Relaxed structures from a DFT study of these cases:
- tetrakis(dimethylamido)titanium adsorbed on a full inhibitor layer of acetic acid (bound by AcOH + OH* → C2H3O2* + H2O; 4.1 per nm²) on amorphous TiO2 with 4.1 OH per nm²
- the reaction [C2H3O2]* + Ti(NMe2)4 → NMe2* + [C2H3O2]Ti(NMe2)3* (Ti(NMe2)4 = tetrakis(dimethylamido)titanium) at a full inhibitor layer of acetic acid (bound by AcOH + OH* → C2H3O2* + H2O; 4.1 per nm²) on amorphous TiO2 with 4.1 OH per nm²
- tetrakis(dimethylamido)titanium adsorbed on a full inhibitor layer of acetic acid (bound by AcOH + OH* → C2H3O2* + H2O; 4.1 per nm²), less one molecule per cell, on amorphous TiO2 with 4.1 OH per nm²
- the reaction O-H* + Ti(NMe2)4 → O-Ti(NMe2)3* + HNMe2 (Ti(NMe2)4 = tetrakis(dimethylamido)titanium) at a full inhibitor layer of acetic acid (bound by AcOH + OH* → C2H3O2* + H2O; 4.1 per nm²), less one molecule per cell, on amorphous TiO2 with 4.1 OH per nm²

They can include metastable forms and reference structures, such as a clean host or a free molecule. Learned potentials proposed many of the starting structures, and made any amorphous part.

A slab (C20H42N4O81Ti37), relaxed in r2SCAN+rVV10 with the first 47 atoms held:
184
Lattice="13 0 0 -6.5 11.2583 0 0 0 30" pbc="T T F"
O 7.145 3.862 6
O -3.152 5.491 6.403
O 4.19 3.112 6.476
O 3.922 0.177 6.751
Ti 8.773 4.061 6.781
O -2.293 8.465 6.923
O 9.6 2.466 7.042
Ti 5.65 3.967 7.069
Ti -2.344 6.75 7.475
Ti 3.905 1.723 7.724
O 5.365 5.664 7.66
Ti -2.189 10.043 7.885
O -0.652 6.258 7.987
Ti 9.406 1.253 8.396
O 8.118 4.448 8.43
O 4.618 8.38 8.356
O 4.009 11.092 8.418
O 5.609 2.754 8.466
O 7.615 0.843 8.588
O 2.293 1.978 8.579
O -0.467 9.516 8.633
O -3.709 9.711 8.83
Ti 5.281 6.845 9.042
O 4.681 0.531 9.054
O -3.212 6.684 9.059
O 7.301 7.459 9.077
O 1.489 4.777 9.332
O 6.505 10.214 9.357
Ti 4.756 9.804 9.48
Ti 6.247 1.338 9.596
Ti 8.244 5.801 9.605
Ti 0.101 5.889 9.558
Ti -5.105 9.102 9.731
O 9.809 2.031 9.945
O 3.756 6.204 9.909
Ti 1.299 1.832 10.098
Ti 0.307 9.35 10.187
O 2.165 9.78 10.227
O -0.526 1.768 10.281
O 6.402 5.481 10.282
O 0.693 7.411 10.531
Ti 2.87 4.807 10.566
O -1.097 5.112 10.661
O 4.293 3.589 10.766
O 5.373 8.192 10.752
O -0.17 11.157 10.923
O 1.778 0.325 10.963
O 8.96 4.964 11.119
Ti 10.95 1.408 11.186
O 6.768 2.58 11.162
O 4.378 10.724 11.246
O 1.827 3.089 11.32
O -1.337 8.924 11.297
Ti 5.786 4.26 11.448
O -4.338 8.72 11.383
Ti -2.414 4.822 11.854
Ti 2.659 10.213 11.931
O 1.955 5.511 12.095
O 8.886 0.783 12.177
O 10.884 2.927 12.254
O 4.713 5.759 12.291
Ti 1.569 7.33 12.276
Ti -2.808 8.541 12.277
O 0.945 9.326 12.342
Ti 5.178 7.673 12.422
O 3.165 8.162 12.378
O -2.45 6.698 12.484
Ti 2.352 0.199 12.711
Ti -0.64 10.383 12.713
Ti 7.515 1.847 12.76
O -2.548 10.545 12.781
O 6.885 7.263 12.945
Ti 1.817 3.488 13.178
O 5.985 3.964 13.401
O 6.397 0.654 13.545
O 5.54 9.309 13.528
O 2.313 1.778 13.586
O 11.41 0.951 13.684
O 0.154 3.636 13.743
O -5.156 10.39 13.655
O -2.261 4.68 13.79
O 8.225 2.897 14.033
O -3.684 8.187 14.036
Ti 7.47 8.59 14.02
O 3.017 10.06 14.032
Ti -1.475 2.843 14.124
Ti 4.623 5.121 14.063
O 1.238 7.353 14.108
O -0.876 9.059 14.144
O 3.078 4.286 14.294
Ti -3.006 6.336 14.303
O 4.304 7.05 14.36
Ti 4.771 10.632 14.579
O 8.364 5.655 14.685
Ti 2.936 8.361 14.83
Ti 7.309 4.222 15.032
Ti -0.27 7.839 15.289
O -1.715 6.794 15.504
O 5.73 5.403 15.585
O -0.039 2.011 15.668
O 10.528 2.938 15.677
O 6.888 8.061 15.701
O 6.102 2.647 15.823
O 6.301 11.033 15.756
H 2.472 0.703 15.917
O 4.302 8.925 15.909
C 0.392 0.89 15.991
Ti 5.355 7.274 16.078
O 1.43 9.115 16.064
H -1.187 11.202 16.065
O 10.275 0.254 16.339
O 2.901 6.807 16.364
C 6.483 1.652 16.471
O 0.721 6.409 16.544
C 1.712 0.781 16.699
O 8.109 3.981 16.686
C 1.918 6.079 16.715
O 7.703 1.404 16.802
C 5.441 0.659 16.883
Ti 9.283 2.668 16.875
H 4.492 1.171 17.028
H 1.509 4.02 16.982
O -0.452 8.816 17.088
H 3.226 4.451 17.231
C 0.754 9.177 17.153
H 1.919 1.68 17.278
H -4.742 11.144 17.317
C 2.195 4.765 17.386
H -1.402 4.862 17.356
C 10.524 0.268 17.563
H 5.726 0.111 17.777
H -0.955 3.221 17.797
H 9.406 5.725 17.867
O 5.377 7.087 17.932
H 5.71 10.297 17.924
H 4.192 9.495 18.15
O 10.147 1.315 18.229
C -1.467 4.114 18.152
C 4.704 10.439 18.32
H 1.776 10.616 18.309
C 1.363 9.613 18.428
N 10.116 3.827 18.484
H 5.544 4.619 18.513
H 2.003 4.878 18.456
H 2.174 8.922 18.682
H -0.214 1.528 18.756
C 9.458 5.11 18.77
C 4.661 6.535 18.903
H -0.939 4.516 19.027
H 8.438 4.951 19.122
H 0.615 9.605 19.217
H 7.595 2.838 19.274
C 5.221 5.216 19.368
O 3.682 7.065 19.385
H 4.73 10.685 19.378
H -2.985 5.653 19.539
H 6.878 1.259 19.598
C 0.025 1.419 19.813
H 0.449 0.414 19.953
H 4.49 4.683 19.973
H 6.108 5.417 19.975
H 0.822 2.143 20.053
C 7.402 2.105 20.066
Ti 10.231 2.494 20.12
N 11.859 1.618 20.642
N 8.624 1.685 20.71
H 6.708 2.577 20.779
H -0.598 4.115 21.311
H -1.497 5.638 21.432
N 10.32 3.876 21.467
H 1.372 11.135 21.483
C 8.405 0.78 21.809
C -1.461 4.592 21.778
H 9.037 5.518 21.844
C 12.153 1.346 22.033
H 8.28 3.918 21.952
H 12.372 0.28 22.192
H 9.355 0.466 22.243
C 9.197 4.472 22.153
H 0.032 1.913 22.376
H 7.802 1.249 22.602
H 11.311 1.624 22.668
H -1.287 4.625 22.864
H 9.358 4.486 23.242

A slab (C20H42N4O81Ti37), relaxed in r2SCAN+rVV10 with the first 47 atoms held:
184
Lattice="13 0 0 -6.5 11.2583 0 0 0 30" pbc="T T F"
O 7.145 3.862 6
O -3.152 5.491 6.403
O 4.19 3.112 6.476
O 3.922 0.177 6.751
Ti 8.773 4.061 6.781
O -2.293 8.465 6.923
O 9.6 2.466 7.042
Ti 5.65 3.967 7.069
Ti -2.344 6.75 7.475
Ti 3.905 1.723 7.724
O 5.365 5.664 7.66
Ti -2.189 10.043 7.885
O -0.652 6.258 7.987
Ti 9.406 1.253 8.396
O 8.118 4.448 8.43
O 4.618 8.38 8.356
O 4.009 11.092 8.418
O 5.609 2.754 8.466
O 7.615 0.843 8.588
O 2.293 1.978 8.579
O -0.467 9.516 8.633
O -3.709 9.711 8.83
Ti 5.281 6.845 9.042
O 4.681 0.531 9.054
O -3.212 6.684 9.059
O 7.301 7.459 9.077
O 1.489 4.777 9.332
O 6.505 10.214 9.357
Ti 4.756 9.804 9.48
Ti 6.247 1.338 9.596
Ti 8.244 5.801 9.605
Ti 0.101 5.889 9.558
Ti -5.105 9.102 9.731
O 9.809 2.031 9.945
O 3.756 6.204 9.909
Ti 1.299 1.832 10.098
Ti 0.307 9.35 10.187
O 2.165 9.78 10.227
O -0.526 1.768 10.281
O 6.402 5.481 10.282
O 0.693 7.411 10.531
Ti 2.87 4.807 10.566
O -1.097 5.112 10.661
O 4.293 3.589 10.766
O 5.373 8.192 10.752
O -0.17 11.157 10.923
O 1.778 0.325 10.963
O 8.96 4.966 11.12
Ti 10.95 1.406 11.185
O 6.768 2.581 11.163
O 4.379 10.722 11.246
O 1.829 3.088 11.321
O -1.336 8.925 11.301
O -4.34 8.714 11.383
Ti 5.785 4.261 11.45
Ti -2.413 4.822 11.854
Ti 2.66 10.208 11.93
O 1.954 5.51 12.095
O 8.886 0.779 12.178
O 10.881 2.926 12.252
O 4.71 5.76 12.293
Ti 1.57 7.33 12.277
Ti -2.81 8.541 12.275
O 0.944 9.325 12.343
Ti 5.174 7.675 12.421
O 3.164 8.159 12.356
O -2.446 6.698 12.485
Ti 2.354 0.201 12.711
Ti -0.639 10.383 12.715
Ti 7.518 1.847 12.758
O -2.547 10.542 12.783
O 6.881 7.259 12.943
Ti 1.817 3.487 13.179
O 5.985 3.968 13.403
O 6.397 0.656 13.543
O 5.539 9.306 13.529
O 2.309 1.777 13.591
O -5.156 10.387 13.647
O 11.408 0.948 13.683
O 0.151 3.638 13.735
O -2.264 4.678 13.79
O 8.225 2.898 14.032
O -3.682 8.187 14.034
Ti 7.469 8.586 14.014
O 3.016 10.049 14.038
Ti -1.475 2.842 14.118
Ti 4.62 5.123 14.064
O 1.243 7.357 14.114
O -0.866 9.069 14.16
O 3.076 4.286 14.298
Ti -3.004 6.336 14.303
O 4.296 7.052 14.364
Ti 4.771 10.63 14.582
O 8.362 5.659 14.681
Ti 2.933 8.362 14.855
Ti 7.31 4.226 15.029
Ti -0.265 7.836 15.294
O -1.715 6.793 15.505
O -0.025 2.007 15.65
O 5.73 5.405 15.585
O 10.535 2.931 15.674
O 6.891 8.059 15.697
O 6.307 11.03 15.749
O 6.106 2.655 15.826
O 4.307 8.925 15.92
H 2.401 0.196 16.006
C 0.41 0.887 15.964
H -1.088 11.148 16.023
Ti 5.36 7.274 16.08
O 1.427 9.111 16.084
O 10.28 0.251 16.34
O 2.902 6.805 16.382
C 6.491 1.648 16.453
O 0.723 6.397 16.544
C 1.734 0.761 16.66
O 8.12 3.987 16.681
C 1.919 6.074 16.728
C 5.459 0.631 16.826
O 7.71 1.406 16.791
H 4.485 1.109 16.895
H 2.163 1.74 16.861
Ti 9.289 2.671 16.872
H 1.485 4.026 17.07
O -0.452 8.793 17.11
H 3.22 4.438 17.225
C 0.749 9.169 17.173
H -1.357 4.825 17.34
C 2.201 4.772 17.418
H 1.623 0.184 17.58
C 10.529 0.269 17.564
H 5.708 0.118 17.752
H -0.943 3.182 17.805
H 9.5 5.747 17.831
O 5.381 7.1 17.935
H 5.712 10.289 17.916
C -1.441 4.088 18.145
O 10.148 1.316 18.228
H 4.192 9.5 18.168
C 4.711 10.443 18.322
H 1.769 10.623 18.313
C 1.354 9.622 18.444
N 10.135 3.832 18.472
H 5.513 4.628 18.52
H 2.064 4.918 18.492
C 9.505 5.133 18.737
H 2.164 8.934 18.709
H -0.208 1.52 18.765
C 4.665 6.56 18.912
H -0.91 4.493 19.018
H 8.47 5.005 19.058
H 0.603 9.625 19.231
H 7.597 2.869 19.277
C 5.212 5.236 19.376
O 3.699 7.105 19.4
H 4.751 10.697 19.379
H -2.945 5.666 19.517
H 6.892 1.278 19.56
C 0.024 1.414 19.825
H 0.44 0.407 19.972
H 4.485 4.717 19.997
H 6.112 5.427 19.967
H 0.825 2.134 20.064
C 7.403 2.117 20.051
Ti 10.232 2.506 20.114
N 11.855 1.626 20.646
N 8.623 1.697 20.698
H 6.697 2.568 20.767
H -0.598 4.137 21.305
H -1.501 5.657 21.429
H 1.379 11.129 21.436
N 10.321 3.892 21.459
C 8.404 0.773 21.78
C -1.463 4.61 21.772
H 9.03 5.53 21.83
H 8.281 3.925 21.943
C 12.144 1.366 22.041
C 9.195 4.486 22.142
H 12.368 0.303 22.209
H 9.354 0.458 22.213
H 0.017 1.941 22.385
H 7.794 1.223 22.578
H 11.297 1.644 22.669
H -1.29 4.64 22.859
H 9.356 4.504 23.231

A slab (C18H40N4O80Ti37), relaxed in r2SCAN+rVV10 with the first 47 atoms held:
179
Lattice="13 0 0 -6.5 11.2583 0 0 0 30" pbc="T T F"
O 7.145 3.862 6
O -3.152 5.491 6.403
O 4.19 3.112 6.476
O 3.922 0.177 6.751
Ti 8.773 4.061 6.781
O -2.293 8.465 6.923
O 9.6 2.466 7.042
Ti 5.65 3.967 7.069
Ti -2.344 6.75 7.475
Ti 3.905 1.723 7.724
O 5.365 5.664 7.66
Ti -2.189 10.043 7.885
O -0.652 6.258 7.987
Ti 9.406 1.253 8.396
O 8.118 4.448 8.43
O 4.618 8.38 8.356
O 4.009 11.092 8.418
O 5.609 2.754 8.466
O 7.615 0.843 8.588
O 2.293 1.978 8.579
O -0.467 9.516 8.633
O -3.709 9.711 8.83
Ti 5.281 6.845 9.042
O 4.681 0.531 9.054
O -3.212 6.684 9.059
O 7.301 7.459 9.077
O 1.489 4.777 9.332
O 6.505 10.214 9.357
Ti 4.756 9.804 9.48
Ti 6.247 1.338 9.596
Ti 8.244 5.801 9.605
Ti 0.101 5.889 9.558
Ti -5.105 9.102 9.731
O 9.809 2.031 9.945
O 3.756 6.204 9.909
Ti 1.299 1.832 10.098
Ti 0.307 9.35 10.187
O 2.165 9.78 10.227
O -0.526 1.768 10.281
O 6.402 5.481 10.282
O 0.693 7.411 10.531
Ti 2.87 4.807 10.566
O -1.097 5.112 10.661
O 4.293 3.589 10.766
O 5.373 8.192 10.752
O -0.17 11.157 10.923
O 1.778 0.325 10.963
O 8.952 4.968 11.123
Ti 10.96 1.417 11.191
O 6.765 2.584 11.18
O 4.353 10.736 11.24
O 1.829 3.091 11.31
O -1.357 8.938 11.3
Ti 5.79 4.271 11.45
O -4.364 8.71 11.396
Ti -2.416 4.83 11.855
Ti 2.645 10.208 11.931
O 1.957 5.509 12.095
O 8.824 0.786 12.216
O 10.849 2.934 12.253
O 4.688 5.745 12.295
Ti 1.565 7.329 12.28
O 3.155 8.155 12.319
Ti -2.832 8.532 12.291
O 0.93 9.329 12.338
Ti 5.16 7.676 12.42
O -2.462 6.699 12.494
Ti 2.317 0.201 12.73
Ti -0.681 10.369 12.68
Ti 7.476 1.851 12.787
O -2.585 10.539 12.785
O 6.85 7.225 12.963
Ti 1.818 3.513 13.163
O 6.103 4.037 13.405
O 6.304 0.701 13.48
O 5.531 9.293 13.509
O 11.432 0.936 13.606
O 2.286 1.788 13.585
O 0.163 3.727 13.68
O -5.186 10.395 13.692
O -2.283 4.683 13.787
O -3.71 8.166 14.041
Ti 7.447 8.577 14.015
O 3.026 10.042 13.994
Ti -1.44 2.845 14.115
Ti 4.626 5.153 14.065
O 1.246 7.37 14.12
O -0.897 9.063 14.111
O 8.184 2.708 14.294
O 3.114 4.287 14.284
Ti -3.014 6.318 14.328
O 4.258 7.053 14.384
Ti 4.779 10.65 14.541
O 8.363 5.605 14.777
Ti 2.918 8.389 14.875
Ti 7.204 4.281 15.134
Ti -0.273 7.867 15.28
O -0.024 2.058 15.525
O -1.696 6.801 15.47
O 10.546 2.861 15.6
O 5.719 5.442 15.627
H 4.049 1.039 15.663
O 5.819 2.749 15.718
O 6.872 8.076 15.689
O 6.208 11.107 15.803
O 4.294 8.966 15.932
H -1.361 10.896 15.867
C 0.327 0.961 15.987
C 6.059 1.563 16.05
O 1.404 9.178 16.022
O 10.087 0.287 16.142
Ti 8.91 2.269 16.104
Ti 5.333 7.311 16.126
C 4.896 0.639 16.214
O 7.234 1.106 16.278
O 2.876 6.894 16.451
H 2.155 0.047 16.553
O 0.698 6.481 16.572
O 8.101 3.718 16.669
H 2.111 1.824 16.775
C 1.887 6.151 16.775
C 1.547 0.899 16.852
H -3.941 7.462 16.852
O -0.49 8.928 17.033
H 3.093 4.411 17.084
C 0.708 9.308 17.095
H 4.639 0.576 17.276
H 1.328 4.174 17.313
C 10.214 0.501 17.395
C 2.169 4.849 17.46
H -5.234 9.489 17.583
H 1.252 0.731 17.891
O 9.534 1.453 17.884
H 9.09 6.057 17.937
C -3.872 7.148 17.905
H 4.903 10.028 17.866
O 5.29 7.175 17.969
H 5.958 3.531 18.24
H -2.883 7.475 18.263
C 1.295 9.851 18.337
H 1.293 10.942 18.268
C 4.613 10.983 18.292
H 4.453 7.378 18.403
H 2.328 9.516 18.429
H 12.012 0.323 18.458
H 4.886 4.895 18.536
H 2.288 5.032 18.531
C -4.986 9.155 18.6
N 8.057 7.719 18.679
H -4.022 9.614 18.881
C 5.601 4.227 19.013
H 0.705 9.544 19.197
H 8.086 3.407 19.312
H 7.247 9.557 19.273
H 4.133 10.869 19.263
N 6.699 4.965 19.593
H 5.066 3.629 19.772
Ti 6.778 6.877 19.825
C 7.698 4.052 20.111
H 3.831 6.271 20.069
H 3.105 7.886 20.282
H 8.534 4.6 20.545
H -3.36 7.781 20.619
C 3.877 7.188 20.666
N 5.201 7.754 20.656
H 7.277 3.393 20.889
H 4.598 9.679 21.309
N 7.889 6.956 21.4
C -3.734 7.349 21.546
C 5.293 8.862 21.574
H 6.304 9.271 21.587
H 3.549 6.913 21.682
H -3.089 6.493 21.809
H -3.609 8.089 22.353
H 6.325 6.125 22.525
C 7.371 6.416 22.639
H 5.041 8.565 22.607
H 7.937 5.526 22.958
H 7.434 7.148 23.459

A slab (C18H40N4O80Ti37), relaxed in r2SCAN+rVV10 with the first 47 atoms held:
179
Lattice="13 0 0 -6.5 11.2583 0 0 0 30" pbc="T T F"
O 7.145 3.862 6
O -3.152 5.491 6.403
O 4.19 3.112 6.476
O 3.922 0.177 6.751
Ti 8.773 4.061 6.781
O -2.293 8.465 6.923
O 9.6 2.466 7.042
Ti 5.65 3.967 7.069
Ti -2.344 6.75 7.475
Ti 3.905 1.723 7.724
O 5.365 5.664 7.66
Ti -2.189 10.043 7.885
O -0.652 6.258 7.987
Ti 9.406 1.253 8.396
O 8.118 4.448 8.43
O 4.618 8.38 8.356
O 4.009 11.092 8.418
O 5.609 2.754 8.466
O 7.615 0.843 8.588
O 2.293 1.978 8.579
O -0.467 9.516 8.633
O -3.709 9.711 8.83
Ti 5.281 6.845 9.042
O 4.681 0.531 9.054
O -3.212 6.684 9.059
O 7.301 7.459 9.077
O 1.489 4.777 9.332
O 6.505 10.214 9.357
Ti 4.756 9.804 9.48
Ti 6.247 1.338 9.596
Ti 8.244 5.801 9.605
Ti 0.101 5.889 9.558
Ti -5.105 9.102 9.731
O 9.809 2.031 9.945
O 3.756 6.204 9.909
Ti 1.299 1.832 10.098
Ti 0.307 9.35 10.187
O 2.165 9.78 10.227
O -0.526 1.768 10.281
O 6.402 5.481 10.282
O 0.693 7.411 10.531
Ti 2.87 4.807 10.566
O -1.097 5.112 10.661
O 4.293 3.589 10.766
O 5.373 8.192 10.752
O -0.17 11.157 10.923
O 1.778 0.325 10.963
O 8.953 4.97 11.125
Ti 10.961 1.428 11.196
O 6.763 2.582 11.18
O 4.348 10.745 11.241
O 1.824 3.091 11.314
O -1.357 8.939 11.3
Ti 5.792 4.27 11.449
O -4.358 8.713 11.394
Ti -2.415 4.838 11.86
Ti 2.637 10.24 11.931
O 1.962 5.51 12.093
O 8.819 0.814 12.208
O 10.863 2.946 12.257
O 4.701 5.738 12.294
Ti 1.568 7.327 12.267
Ti -2.831 8.535 12.297
O 0.931 9.334 12.335
Ti 5.175 7.671 12.423
O 3.159 8.166 12.384
O -2.461 6.702 12.5
Ti 2.318 0.198 12.73
Ti -0.677 10.372 12.676
Ti 7.469 1.87 12.8
O -2.583 10.542 12.785
O 6.861 7.227 12.973
Ti 1.829 3.507 13.17
O 6.121 4.026 13.409
O 6.309 0.705 13.481
O 5.533 9.297 13.495
O 11.449 0.953 13.602
O 2.301 1.785 13.585
O 0.183 3.722 13.721
O -5.183 10.396 13.699
O -2.276 4.689 13.795
O -3.713 8.166 14.048
Ti 7.445 8.581 14.035
O 3.018 10.088 13.967
Ti -1.425 2.846 14.125
Ti 4.645 5.144 14.066
O 1.229 7.354 14.087
O -0.905 9.055 14.1
O 8.194 2.713 14.312
O 3.127 4.284 14.278
Ti -3.015 6.321 14.339
O 4.284 7.044 14.366
Ti 4.776 10.653 14.524
O 8.372 5.612 14.817
Ti 2.932 8.391 14.781
Ti 7.209 4.283 15.163
Ti -0.27 7.862 15.264
O -1.709 6.814 15.488
O 0.017 2.023 15.568
O 10.567 2.864 15.613
O 5.721 5.437 15.633
H 4.06 1.039 15.707
O 5.833 2.746 15.75
O 6.85 8.099 15.705
O 6.185 11.076 15.795
O 4.269 8.985 15.871
H -1.345 10.895 15.87
C 0.333 0.909 16.011
O 1.413 9.161 15.954
O 10.085 0.297 16.137
C 6.076 1.559 16.075
Ti 8.925 2.268 16.108
Ti 5.303 7.329 16.13
C 4.915 0.631 16.239
O 7.253 1.1 16.292
O 2.897 6.882 16.386
O 0.725 6.449 16.507
H -4.336 11.219 16.464
O 8.111 3.712 16.691
C 1.919 6.127 16.703
C 1.54 0.752 16.882
H 1.547 4.058 16.929
H 2.097 1.681 16.955
O -0.438 8.902 17.033
C 0.767 9.264 17.059
H 3.247 4.524 17.249
H 4.673 0.544 17.302
H -4.368 8.612 17.277
C 10.223 0.502 17.39
C 2.204 4.813 17.363
H -1.249 5.146 17.458
H -2.8 7.827 17.564
H 1.236 0.411 17.875
O 9.549 1.452 17.891
O 5.289 7.232 17.94
H 4.896 10.016 17.853
H 10.147 4.621 17.989
C -3.567 8.455 18.014
H -3.113 9.44 18.224
C -1.824 4.787 18.32
H 2.442 9.401 18.329
C 1.41 9.749 18.297
H 1.41 10.842 18.274
C 4.627 10.978 18.278
H 12.034 0.309 18.425
H 1.949 4.891 18.423
H 4.574 6.833 18.445
H -1.408 3.809 18.618
H 6.763 4.198 18.966
H 0.149 6.478 19.071
N -4.078 7.843 19.216
H 7.006 8.726 19.165
H 0.85 9.41 19.165
H 4.157 10.878 19.255
N -1.791 5.738 19.416
H 6.619 5.891 19.455
H 8.642 2.864 19.847
C 6.917 4.9 19.8
C 7.875 8.625 19.832
C -0.454 6.019 19.869
H -4.775 9.639 20.091
N 8.293 4.913 20.227
H 0.07 5.101 20.188
Ti -3.432 6.334 20.195
C 8.758 3.609 20.646
H 6.246 4.594 20.62
H -0.472 6.701 20.722
H 7.527 8.152 20.757
H 9.819 3.643 20.913
H -2.321 8.744 21.27
H 8.204 3.247 21.527
N -3.073 6.923 21.988
C -2.5 8.229 22.218
H -1.54 8.165 22.754
H -3.165 8.864 22.824
H 9.194 5.255 23.015
C -3.362 6.231 23.219
H -2.453 6.074 23.82
H 8.932 6.797 23.847

A slab (C18H40N4O80Ti37), relaxed in r2SCAN+rVV10 with the first 47 atoms held:
179
Lattice="13 0 0 -6.5 11.2583 0 0 0 30" pbc="T T F"
O 7.145 3.862 6
O -3.152 5.491 6.403
O 4.19 3.112 6.476
O 3.922 0.177 6.751
Ti 8.773 4.061 6.781
O -2.293 8.465 6.923
O 9.6 2.466 7.042
Ti 5.65 3.967 7.069
Ti -2.344 6.75 7.475
Ti 3.905 1.723 7.724
O 5.365 5.664 7.66
Ti -2.189 10.043 7.885
O -0.652 6.258 7.987
Ti 9.406 1.253 8.396
O 8.118 4.448 8.43
O 4.618 8.38 8.356
O 4.009 11.092 8.418
O 5.609 2.754 8.466
O 7.615 0.843 8.588
O 2.293 1.978 8.579
O -0.467 9.516 8.633
O -3.709 9.711 8.83
Ti 5.281 6.845 9.042
O 4.681 0.531 9.054
O -3.212 6.684 9.059
O 7.301 7.459 9.077
O 1.489 4.777 9.332
O 6.505 10.214 9.357
Ti 4.756 9.804 9.48
Ti 6.247 1.338 9.596
Ti 8.244 5.801 9.605
Ti 0.101 5.889 9.558
Ti -5.105 9.102 9.731
O 9.809 2.031 9.945
O 3.756 6.204 9.909
Ti 1.299 1.832 10.098
Ti 0.307 9.35 10.187
O 2.165 9.78 10.227
O -0.526 1.768 10.281
O 6.402 5.481 10.282
O 0.693 7.411 10.531
Ti 2.87 4.807 10.566
O -1.097 5.112 10.661
O 4.293 3.589 10.766
O 5.373 8.192 10.752
O -0.17 11.157 10.923
O 1.778 0.325 10.963
O 8.949 4.959 11.12
Ti 10.959 1.414 11.187
O 6.763 2.584 11.184
O 4.359 10.738 11.242
O 1.827 3.09 11.313
O -1.357 8.939 11.315
O -4.384 8.706 11.402
Ti 5.785 4.281 11.456
Ti -2.418 4.818 11.847
Ti 2.653 10.19 11.928
O 1.955 5.509 12.098
O 8.829 0.779 12.219
O 3.151 8.166 12.225
O 10.853 2.925 12.256
O 4.682 5.743 12.276
Ti 1.577 7.334 12.273
Ti -2.852 8.527 12.287
O 0.927 9.329 12.342
Ti 5.159 7.675 12.426
O -2.467 6.693 12.475
Ti 2.311 0.195 12.743
Ti -0.684 10.368 12.675
Ti 7.481 1.84 12.773
O -2.589 10.525 12.796
O 6.823 7.201 13.011
Ti 1.824 3.514 13.166
O 6.114 4.081 13.417
O 6.296 0.705 13.471
O 5.547 9.306 13.511
O 11.427 0.942 13.648
O 2.298 1.791 13.589
O 0.164 3.71 13.686
O -5.17 10.405 13.738
O -2.285 4.678 13.776
O -3.69 8.159 14.039
O 3.043 10.024 13.993
Ti -1.443 2.843 14.123
Ti 4.61 5.207 14.069
O 1.262 7.377 14.129
Ti 7.433 8.57 14.059
O -0.866 9.091 14.16
O 8.18 2.717 14.283
O 3.118 4.295 14.288
Ti -2.998 6.321 14.313
O 4.192 7.077 14.319
Ti 4.782 10.63 14.556
O 8.405 5.616 14.861
Ti 2.966 8.389 14.924
Ti 7.174 4.314 15.126
Ti -0.222 7.869 15.263
O -1.648 6.779 15.446
H 4.043 1.011 15.634
O -0.032 2.077 15.559
O 10.539 2.9 15.62
O 5.716 5.447 15.628
O 5.807 2.741 15.714
O 6.94 8.136 15.723
H -1.355 10.882 15.849
O 4.314 9.022 15.95
O 6.191 11.126 15.859
C 0.308 0.979 16.027
C 6.051 1.556 16.039
Ti 8.891 2.282 16.054
O 1.399 9.167 16.067
O 10.041 0.334 16.164
C 4.889 0.622 16.195
O 7.225 1.095 16.271
Ti 5.355 7.32 16.3
O 2.955 6.926 16.479
O 0.783 6.47 16.646
H 2.099 0.031 16.68
O 8.065 3.707 16.675
H -3.933 9.022 16.747
H 2.13 1.818 16.761
H 2.769 4.244 16.841
C 1.524 0.928 16.905
C 1.982 6.187 16.86
H -3.008 7.562 17.126
O -0.486 8.876 17.085
C 0.704 9.282 17.136
H 4.622 0.561 17.254
C 10.159 0.544 17.416
H -1.726 5.424 17.387
C 2.347 4.928 17.583
C -3.541 8.405 17.558
H 9.602 5.02 17.809
H 7.668 7.442 17.841
O 9.502 1.509 17.909
O 5.566 7.196 17.937
H 4.717 10 17.909
H 1.211 0.872 17.952
H 1.471 4.472 18.038
H 7.218 9.68 18.15
C -2.366 5.042 18.188
H -2.834 8.987 18.15
H 3.127 5.133 18.317
H 1.347 10.929 18.258
C 4.535 10.993 18.311
H 11.991 0.255 18.397
H -2.089 4 18.394
N 8.359 7.931 18.424
C 1.29 9.844 18.373
H 2.299 9.454 18.502
C 7.615 9.083 18.975
H 7.186 3.416 19.079
H -0.27 6.476 19.086
H 0.665 9.601 19.23
H 4.09 10.96 19.305
N -2.256 5.868 19.386
H 8.871 3.381 19.597
H 6.78 8.73 19.575
H -4.71 9.691 19.579
H 5.787 5.43 19.694
C 7.873 3.705 19.884
C -0.899 6.009 19.855
Ti 9.071 6.515 19.89
H -0.465 5.026 20.084
N 7.836 5.133 20.107
H -2.3 8.601 20.421
C 6.521 5.62 20.484
H 6.533 6.707 20.63
H 7.581 3.171 20.799
H -0.866 6.612 20.764
H 6.186 5.158 21.423
C -2.783 8.583 21.405
N -3.76 7.516 21.483
H -3.246 9.567 21.565
H -1.99 8.463 22.156
H 7.864 6.628 22.779
C 8.567 7.46 22.757
H 8.013 8.389 22.959
H -3.716 7.322 23.578
